Relaxed structures from a DFT study of Sb on Ir's site at the coherent twin boundary on (111) in Ir (Fm-3m)

They can include metastable forms and reference structures, such as a clean host or a free molecule. Learned potentials proposed many of the starting structures, and made any amorphous part.

A guest at one site (Ir191Sb), relaxed in r2SCAN:
192
Lattice="8.1569 -4.7094 0 0 9.4187 0 0 0 35.5277" pbc="T T T"
Ir 4.078 -2.355 -0.003
Ir 6.782 -2.328 -0.003
Sb 0 0 -0.003
Ir 2.75 0 -0.003
Ir 5.438 0 -0.003
Ir 6.782 2.328 -0.003
Ir 1.375 2.382 -0.003
Ir 4.078 2.355 -0.003
Ir 0 4.709 -0.003
Ir 2.719 4.709 -0.003
Ir 5.407 4.709 -0.003
Ir 1.375 7.037 -0.003
Ir 5.44 -3.141 2.221
Ir 4.083 -0.787 2.225
Ir 6.797 -0.78 2.225
Ir 2.717 1.569 2.221
Ir 5.434 1.567 2.225
Ir 1.359 3.929 2.225
Ir 4.074 3.922 2.225
Ir 0 6.282 2.221
Ir 2.723 6.277 2.225
Ir 1.38 -0.797 2.258
Ir 0 1.593 2.258
Ir 6.777 3.913 2.258
Ir 5.442 -1.57 4.448
Ir 4.076 0.781 4.448
Ir 6.795 0.789 4.448
Ir 2.714 3.139 4.448
Ir 1.362 5.498 4.448
Ir 4.081 5.49 4.448
Ir 6.797 -3.924 4.454
Ir 2.728 -1.575 4.466
Ir 1.36 0.785 4.454
Ir 5.429 3.134 4.466
Ir 0 3.15 4.466
Ir 0 7.848 4.454
Ir 4.077 -2.354 6.654
Ir 6.796 -2.355 6.662
Ir 0 0 6.657
Ir 2.719 0.001 6.662
Ir 5.438 0 6.659
Ir 1.36 2.354 6.662
Ir 4.079 2.355 6.654
Ir 6.798 2.354 6.662
Ir 0 4.708 6.654
Ir 2.719 4.709 6.659
Ir 5.438 4.71 6.662
Ir 1.359 7.063 6.662
Ir 5.438 -3.14 8.884
Ir 1.36 -0.785 8.886
Ir 4.079 -0.786 8.888
Ir 6.798 -0.784 8.888
Ir 0 1.57 8.886
Ir 2.719 1.57 8.884
Ir 5.437 1.57 8.888
Ir 1.359 3.925 8.888
Ir 4.078 3.923 8.888
Ir 6.797 3.924 8.886
Ir 0 6.28 8.884
Ir 2.72 6.279 8.888
Ir 4.079 -2.355 11.113
Ir 6.798 -2.354 11.114
Ir 0 0 11.114
Ir 2.719 -0.001 11.114
Ir 5.438 0 11.113
Ir 1.359 2.355 11.114
Ir 4.078 2.355 11.113
Ir 6.797 2.355 11.114
Ir 0 4.71 11.113
Ir 2.719 4.709 11.113
Ir 5.438 4.709 11.114
Ir 1.36 7.064 11.114
Ir 6.797 -3.924 13.321
Ir 2.719 -1.57 13.322
Ir 5.437 -1.57 13.32
Ir 1.36 0.785 13.321
Ir 4.079 0.785 13.32
Ir 6.798 0.784 13.32
Ir 0 3.14 13.322
Ir 2.72 3.14 13.32
Ir 5.437 3.139 13.322
Ir 1.359 5.494 13.32
Ir 4.078 5.495 13.32
Ir 0 7.849 13.321
Ir 5.438 -3.14 15.542
Ir 1.359 -0.785 15.542
Ir 4.078 -0.785 15.542
Ir 6.798 -0.785 15.542
Ir 0 1.57 15.542
Ir 2.719 1.57 15.542
Ir 5.438 1.57 15.542
Ir 1.359 3.925 15.542
Ir 4.078 3.924 15.542
Ir 6.797 3.924 15.542
Ir 0 6.28 15.542
Ir 2.719 6.279 15.542
Ir 4.078 -2.355 17.76
Ir 6.797 -2.355 17.76
Ir 0 0 17.76
Ir 2.719 0 17.76
Ir 5.438 0 17.76
Ir 1.36 2.355 17.76
Ir 4.078 2.355 17.76
Ir 6.797 2.354 17.76
Ir 0 4.709 17.76
Ir 2.719 4.709 17.76
Ir 5.438 4.709 17.76
Ir 1.36 7.064 17.76
Ir 6.797 -3.924 19.979
Ir 2.719 -1.57 19.979
Ir 5.438 -1.57 19.979
Ir 1.359 0.785 19.979
Ir 4.078 0.785 19.979
Ir 6.798 0.785 19.979
Ir 0 3.139 19.979
Ir 2.719 3.139 19.979
Ir 5.438 3.14 19.979
Ir 1.359 5.494 19.979
Ir 4.078 5.495 19.979
Ir 0 7.849 19.979
Ir 5.437 -3.139 22.199
Ir 1.36 -0.785 22.2
Ir 4.079 -0.785 22.2
Ir 6.798 -0.784 22.2
Ir 0 1.57 22.2
Ir 2.719 1.57 22.199
Ir 5.437 1.57 22.2
Ir 1.359 3.925 22.2
Ir 4.078 3.924 22.2
Ir 6.797 3.924 22.2
Ir 0 6.279 22.199
Ir 2.72 6.279 22.2
Ir 4.078 -2.355 24.408
Ir 6.797 -2.355 24.406
Ir 0 0 24.407
Ir 2.719 0.001 24.406
Ir 5.438 0 24.408
Ir 1.36 2.354 24.406
Ir 4.079 2.355 24.408
Ir 6.798 2.354 24.406
Ir 0 4.709 24.408
Ir 2.719 4.709 24.408
Ir 5.438 4.71 24.406
Ir 1.359 7.064 24.406
Ir 6.797 -3.924 26.635
Ir 2.719 -1.57 26.637
Ir 5.437 -1.57 26.633
Ir 1.36 0.785 26.635
Ir 4.079 0.786 26.633
Ir 6.798 0.784 26.633
Ir 0 3.139 26.637
Ir 2.72 3.139 26.633
Ir 5.438 3.14 26.637
Ir 1.359 5.494 26.633
Ir 4.078 5.495 26.633
Ir 0 7.849 26.635
Ir 4.079 -2.355 28.867
Ir 6.798 -2.354 28.858
Ir 0 0 28.863
Ir 2.719 -0.001 28.858
Ir 5.438 0 28.862
Ir 1.359 2.355 28.858
Ir 4.077 2.354 28.867
Ir 6.796 2.355 28.858
Ir 0 4.711 28.867
Ir 2.719 4.709 28.862
Ir 5.438 4.708 28.858
Ir 1.36 7.064 28.858
Ir 5.429 -3.134 31.055
Ir 1.36 -0.785 31.066
Ir 4.076 -0.781 31.073
Ir 6.795 -0.789 31.073
Ir 0 1.571 31.066
Ir 2.728 1.575 31.055
Ir 5.442 1.57 31.073
Ir 1.362 3.92 31.073
Ir 4.081 3.928 31.073
Ir 6.797 3.924 31.066
Ir 0 6.268 31.055
Ir 2.714 6.279 31.073
Ir 6.777 -3.913 33.263
Ir 2.717 -1.569 33.299
Ir 5.434 -1.567 33.296
Ir 1.38 0.797 33.263
Ir 4.083 0.787 33.296
Ir 6.797 0.78 33.296
Ir 0 3.137 33.299
Ir 2.723 3.142 33.296
Ir 5.44 3.141 33.299
Ir 1.359 5.489 33.296
Ir 4.074 5.497 33.296
Ir 0 7.826 33.263
